Relaxed structures from a DFT study of atomic F adsorbed on diamond(100)-(2×1), with one H on each dimer atom

They can include metastable forms and reference structures, such as a clean host or a free molecule. Learned potentials proposed many of the starting structures, and made any amorphous part.

A slab (C128FH32, net moment 1 μB), relaxed in r2SCAN+rVV10 with the first 64 atoms held:
161
Lattice="10.0616 0 0 0 10.0616 0 0 0 25" pbc="T T F"
H 0 0.053 5.001
H 2.515 0.054 5
H 5.031 0.055 5
H 7.546 0.054 5
H 0 2.539 5.028
H 2.516 2.54 5.028
H 5.031 2.541 5.029
H 7.546 2.54 5.028
H 0 5.085 5
H 2.516 5.085 5
H 5.031 5.085 5.001
H 7.546 5.085 5
H 0 7.57 5.028
H 2.517 7.57 5.029
H 5.031 7.57 5.028
H 7.545 7.57 5.029
C 0 0.473 6.012
C 2.515 0.473 6.011
C 5.031 0.474 6.012
C 7.546 0.473 6.011
C 0 2.096 6.029
C 2.515 2.097 6.029
C 5.031 2.097 6.03
C 7.546 2.097 6.029
C 0 5.504 6.012
C 2.515 5.504 6.012
C 5.031 5.504 6.012
C 7.546 5.504 6.012
C 0 7.127 6.03
C 2.516 7.127 6.03
C 5.031 7.127 6.029
C 7.546 7.127 6.03
C 1.258 0.11 6.818
C 3.773 0.11 6.818
C 6.288 0.11 6.818
C 8.804 0.11 6.818
C 1.258 2.446 6.843
C 3.773 2.446 6.844
C 6.289 2.446 6.844
C 8.804 2.446 6.843
C 1.258 5.141 6.818
C 3.773 5.141 6.819
C 6.288 5.141 6.819
C 8.804 5.141 6.818
C 1.258 7.477 6.843
C 3.774 7.477 6.843
C 6.288 7.477 6.843
C 8.804 7.477 6.843
C 1.258 3.808 7.638
C 3.773 3.808 7.638
C 6.289 3.808 7.638
C 8.804 3.808 7.638
C 1.258 8.839 7.638
C 3.773 8.839 7.638
C 6.288 8.839 7.638
C 8.804 8.839 7.638
C 1.258 1.258 7.823
C 3.773 1.258 7.823
C 6.288 1.258 7.823
C 8.804 1.258 7.823
C 1.258 6.289 7.823
C 3.773 6.289 7.824
C 6.288 6.289 7.824
C 8.804 6.289 7.823
C 0 3.808 8.563
C 2.515 3.808 8.564
C 5.031 3.808 8.563
C 7.546 3.808 8.563
C 0 8.84 8.563
C 2.515 8.839 8.564
C 5.03 8.84 8.563
C 7.546 8.84 8.563
C 0 1.261 8.675
C 2.515 1.261 8.675
C 5.03 1.261 8.675
C 7.546 1.261 8.674
C 0 6.291 8.675
C 2.515 6.292 8.675
C 5.031 6.291 8.675
C 7.546 6.29 8.674
C 0 2.556 9.457
C 2.515 2.555 9.457
C 5.031 2.556 9.457
C 7.546 2.556 9.457
C 0.003 7.588 9.456
C 2.515 7.587 9.457
C 5.028 7.588 9.456
C 7.546 7.587 9.455
C 0.001 0.009 9.569
C 2.515 0.008 9.569
C 5.03 0.009 9.569
C 7.546 0.009 9.568
C 0.001 5.038 9.569
C 2.515 5.039 9.569
C 5.03 5.038 9.569
C 7.546 5.038 9.569
C 1.258 2.558 10.309
C 3.773 2.558 10.309
C 6.288 2.558 10.308
C 8.804 2.558 10.308
C 1.259 7.589 10.309
C 3.772 7.589 10.309
C 6.287 7.582 10.303
C 8.805 7.582 10.303
C 1.258 0.009 10.495
C 3.773 0.009 10.495
C 6.288 0.014 10.493
C 8.804 0.014 10.493
C 1.258 5.039 10.495
C 3.773 5.039 10.495
C 6.288 5.037 10.495
C 8.805 5.037 10.495
C 1.257 1.371 11.29
C 3.773 1.371 11.29
C 6.289 1.374 11.289
C 8.804 1.374 11.289
C 1.258 3.706 11.314
C 3.773 3.706 11.314
C 6.288 3.705 11.314
C 8.804 3.705 11.314
C 1.258 6.401 11.289
C 3.772 6.401 11.289
C 6.285 6.398 11.289
C 8.808 6.398 11.289
C 1.258 8.737 11.313
C 3.773 8.737 11.314
C 6.286 8.751 11.318
C 8.806 8.751 11.318
C 7.546 8.345 12.031
C 0 1.721 12.104
C 2.515 1.721 12.104
C 5.031 1.721 12.104
C 7.546 1.72 12.105
C 0 3.343 12.121
C 2.515 3.344 12.121
C 5.031 3.343 12.121
C 7.546 3.343 12.12
C 0.001 6.751 12.104
C 2.515 6.752 12.104
C 5.03 6.751 12.104
C 7.546 6.754 12.1
C 0.003 8.373 12.125
C 2.515 8.374 12.121
C 5.028 8.373 12.126
H 2.515 1.282 13.106
H 5.036 1.28 13.106
H 7.546 1.279 13.105
H 10.057 1.28 13.106
H -0.001 3.761 13.132
H 2.515 3.762 13.132
H 5.031 3.761 13.132
H 7.546 3.76 13.132
H 0 6.311 13.106
H 2.515 6.311 13.105
H 5.031 6.311 13.106
H 7.546 6.339 13.113
H 0.002 8.789 13.136
H 2.515 8.793 13.132
H 5.029 8.789 13.136
H 7.533 8.976 13.66
F 7.519 9.329 14.557

A slab (C128FH32, net moment 1 μB), relaxed in r2SCAN+rVV10 with the first 64 atoms held:
161
Lattice="10.0616 0 0 0 10.0616 0 0 0 25" pbc="T T F"
H 0 0.053 5.001
H 2.515 0.054 5
H 5.031 0.055 5
H 7.546 0.054 5
H 0 2.539 5.028
H 2.516 2.54 5.028
H 5.031 2.541 5.029
H 7.546 2.54 5.028
H 0 5.085 5
H 2.516 5.085 5
H 5.031 5.085 5.001
H 7.546 5.085 5
H 0 7.57 5.028
H 2.517 7.57 5.029
H 5.031 7.57 5.028
H 7.545 7.57 5.029
C 0 0.473 6.012
C 2.515 0.473 6.011
C 5.031 0.474 6.012
C 7.546 0.473 6.011
C 0 2.096 6.029
C 2.515 2.097 6.029
C 5.031 2.097 6.03
C 7.546 2.097 6.029
C 0 5.504 6.012
C 2.515 5.504 6.012
C 5.031 5.504 6.012
C 7.546 5.504 6.012
C 0 7.127 6.03
C 2.516 7.127 6.03
C 5.031 7.127 6.029
C 7.546 7.127 6.03
C 1.258 0.11 6.818
C 3.773 0.11 6.818
C 6.288 0.11 6.818
C 8.804 0.11 6.818
C 1.258 2.446 6.843
C 3.773 2.446 6.844
C 6.289 2.446 6.844
C 8.804 2.446 6.843
C 1.258 5.141 6.818
C 3.773 5.141 6.819
C 6.288 5.141 6.819
C 8.804 5.141 6.818
C 1.258 7.477 6.843
C 3.774 7.477 6.843
C 6.288 7.477 6.843
C 8.804 7.477 6.843
C 1.258 3.808 7.638
C 3.773 3.808 7.638
C 6.289 3.808 7.638
C 8.804 3.808 7.638
C 1.258 8.839 7.638
C 3.773 8.839 7.638
C 6.288 8.839 7.638
C 8.804 8.839 7.638
C 1.258 1.258 7.823
C 3.773 1.258 7.823
C 6.288 1.258 7.823
C 8.804 1.258 7.823
C 1.258 6.289 7.823
C 3.773 6.289 7.824
C 6.288 6.289 7.824
C 8.804 6.289 7.823
C 0 3.809 8.563
C 2.515 3.809 8.564
C 5.031 3.809 8.563
C 7.546 3.809 8.563
C 0 8.839 8.563
C 2.515 8.839 8.563
C 5.03 8.839 8.563
C 7.546 8.839 8.563
C 0 1.26 8.675
C 2.515 1.26 8.675
C 5.031 1.26 8.675
C 7.546 1.259 8.674
C 0 6.292 8.675
C 2.515 6.292 8.675
C 5.03 6.292 8.675
C 7.546 6.292 8.675
C 0.003 2.557 9.456
C 2.515 2.555 9.457
C 5.028 2.557 9.456
C 7.546 2.555 9.455
C 0 7.587 9.457
C 2.515 7.586 9.457
C 5.03 7.587 9.457
C 7.546 7.587 9.457
C 0.001 0.007 9.569
C 2.515 0.008 9.569
C 5.03 0.007 9.569
C 7.546 0.007 9.569
C 0.001 5.04 9.569
C 2.515 5.039 9.569
C 5.03 5.04 9.569
C 7.546 5.04 9.569
C 1.259 2.558 10.309
C 3.772 2.558 10.309
C 6.287 2.55 10.303
C 8.805 2.55 10.303
C 1.258 7.589 10.309
C 3.773 7.589 10.309
C 6.288 7.589 10.308
C 8.804 7.589 10.308
C 1.258 0.008 10.495
C 3.773 0.008 10.495
C 6.288 0.006 10.495
C 8.805 0.006 10.494
C 1.258 5.04 10.495
C 3.773 5.04 10.495
C 6.288 5.044 10.493
C 8.805 5.044 10.493
C 1.258 1.37 11.289
C 3.772 1.37 11.289
C 6.285 1.366 11.289
C 8.808 1.366 11.289
C 1.258 3.706 11.314
C 3.773 3.706 11.314
C 6.286 3.72 11.318
C 8.806 3.72 11.318
C 1.257 6.402 11.29
C 3.773 6.402 11.29
C 6.289 6.404 11.289
C 8.804 6.404 11.289
C 1.258 8.737 11.314
C 3.773 8.737 11.314
C 6.288 8.736 11.314
C 8.804 8.736 11.314
C 7.546 3.314 12.03
C 0.001 1.719 12.104
C 2.515 1.72 12.103
C 5.03 1.719 12.104
C 7.546 1.722 12.099
C 0.003 3.341 12.125
C 2.515 3.343 12.121
C 5.028 3.341 12.126
C 0 6.751 12.104
C 2.515 6.752 12.104
C 5.031 6.751 12.104
C 7.546 6.75 12.105
C 0 8.374 12.121
C 2.515 8.374 12.121
C 5.031 8.374 12.121
C 7.546 8.373 12.12
H 0 1.28 13.105
H 2.515 1.28 13.105
H 5.031 1.28 13.105
H 7.546 1.307 13.112
H 0.001 3.757 13.136
H 2.515 3.762 13.132
H 5.029 3.757 13.136
H 2.515 6.312 13.106
H 5.036 6.311 13.106
H 7.546 6.308 13.105
H 10.056 6.311 13.106
H -0.001 8.792 13.132
H 2.515 8.793 13.132
H 5.031 8.792 13.132
H 7.546 8.791 13.132
H 7.54 3.922 13.663
F 7.539 4.261 14.566

A slab (C128FH32, net moment 1 μB), relaxed in r2SCAN+rVV10 with the first 64 atoms held:
161
Lattice="10.0616 0 0 0 10.0616 0 0 0 25" pbc="T T F"
H 0 0.05 5
H 2.52 0.05 5
H 7.55 0.05 5
H 5.03 0.06 5
H 0 2.54 5.03
H 2.52 2.54 5.03
H 5.03 2.54 5.03
H 7.55 2.54 5.03
H 0 5.08 5
H 2.52 5.08 5
H 5.03 5.08 5
H 7.55 5.08 5
H 0 7.57 5.03
H 2.52 7.57 5.03
H 5.03 7.57 5.03
H 7.54 7.57 5.03
C 0 0.47 6.01
C 2.52 0.47 6.01
C 5.03 0.47 6.01
C 7.55 0.47 6.01
C 0 2.1 6.03
C 2.52 2.1 6.03
C 5.03 2.1 6.03
C 7.55 2.1 6.03
C 0 5.5 6.01
C 2.52 5.5 6.01
C 5.03 5.5 6.01
C 7.55 5.5 6.01
C 0 7.13 6.03
C 2.52 7.13 6.03
C 5.03 7.13 6.03
C 7.55 7.13 6.03
C 1.26 0.11 6.82
C 3.77 0.11 6.82
C 6.29 0.11 6.82
C 8.8 0.11 6.82
C 1.26 2.45 6.84
C 3.77 2.45 6.84
C 6.29 2.45 6.84
C 8.8 2.45 6.84
C 1.26 5.14 6.82
C 3.77 5.14 6.82
C 6.29 5.14 6.82
C 8.8 5.14 6.82
C 1.26 7.48 6.84
C 3.77 7.48 6.84
C 6.29 7.48 6.84
C 8.8 7.48 6.84
C 1.26 3.81 7.64
C 3.77 3.81 7.64
C 6.29 3.81 7.64
C 8.8 3.81 7.64
C 1.26 8.84 7.64
C 3.77 8.84 7.64
C 6.29 8.84 7.64
C 8.8 8.84 7.64
C 1.26 1.26 7.82
C 3.77 1.26 7.82
C 6.29 1.26 7.82
C 8.8 1.26 7.82
C 1.26 6.29 7.82
C 3.77 6.29 7.82
C 6.29 6.29 7.82
C 8.8 6.29 7.82
C 2.515 3.809 8.565
C 5.03 3.809 8.563
C 7.545 3.81 8.566
C 10.061 3.809 8.563
C -0.001 8.841 8.563
C 2.515 8.842 8.564
C 5.03 8.841 8.563
C 7.545 8.84 8.565
C 2.515 1.263 8.674
C 5.03 1.263 8.672
C 7.545 1.263 8.674
C 10.061 1.263 8.671
C -0.001 6.292 8.671
C 2.515 6.292 8.674
C 5.03 6.292 8.672
C 7.545 6.293 8.674
C -0.001 2.556 9.455
C 2.515 2.556 9.457
C 5.03 2.556 9.456
C 7.545 2.557 9.457
C 2.515 7.588 9.456
C 5.033 7.586 9.455
C 7.545 7.587 9.457
C 10.058 7.586 9.455
C 2.515 0.011 9.569
C 5.031 0.011 9.567
C 7.545 0.01 9.569
C 10.06 0.011 9.567
C 2.515 5.04 9.569
C 5.031 5.04 9.567
C 7.545 5.041 9.569
C 10.06 5.04 9.567
C 1.256 2.559 10.307
C 3.773 2.559 10.307
C 6.287 2.559 10.308
C 8.803 2.559 10.308
C 1.255 7.598 10.303
C 3.774 7.598 10.303
C 6.288 7.59 10.308
C 8.803 7.59 10.308
C 1.256 0.014 10.494
C 3.773 0.014 10.494
C 6.288 0.011 10.494
C 8.803 0.011 10.494
C 1.256 5.036 10.493
C 3.773 5.036 10.493
C 6.288 5.041 10.495
C 8.803 5.041 10.494
C 1.257 1.374 11.289
C 3.773 1.374 11.29
C 6.287 1.373 11.29
C 8.803 1.373 11.289
C 1.257 3.705 11.312
C 3.772 3.705 11.312
C 6.287 3.708 11.314
C 8.803 3.708 11.313
C 1.254 6.389 11.294
C 3.775 6.389 11.294
C 6.288 6.403 11.289
C 8.803 6.403 11.289
C 1.253 8.743 11.312
C 3.776 8.743 11.312
C 6.288 8.739 11.312
C 8.803 8.739 11.312
C 2.515 6.785 12.012
C -0.001 1.723 12.103
C 2.514 1.724 12.103
C 5.03 1.724 12.104
C 7.545 1.723 12.103
C 0 3.346 12.12
C 2.514 3.347 12.121
C 5.029 3.346 12.121
C 7.545 3.346 12.12
C 5.033 6.756 12.108
C 7.545 6.754 12.104
C 10.058 6.756 12.108
C 2.515 8.375 12.115
C 5.031 8.378 12.12
C 7.545 8.377 12.119
C 10.06 8.378 12.12
H 0 1.284 13.106
H 2.514 1.285 13.105
H 5.029 1.284 13.106
H 7.545 1.284 13.105
H 0.004 3.765 13.131
H 2.515 3.767 13.13
H 5.024 3.766 13.131
H 7.545 3.764 13.131
H 5.032 6.319 13.11
H 7.545 6.315 13.106
H 10.059 6.319 13.11
H -0.001 8.796 13.131
H 2.515 8.767 13.137
H 5.03 8.796 13.131
H 7.545 8.796 13.13
H 2.566 6.151 13.644
F 2.619 5.812 14.545
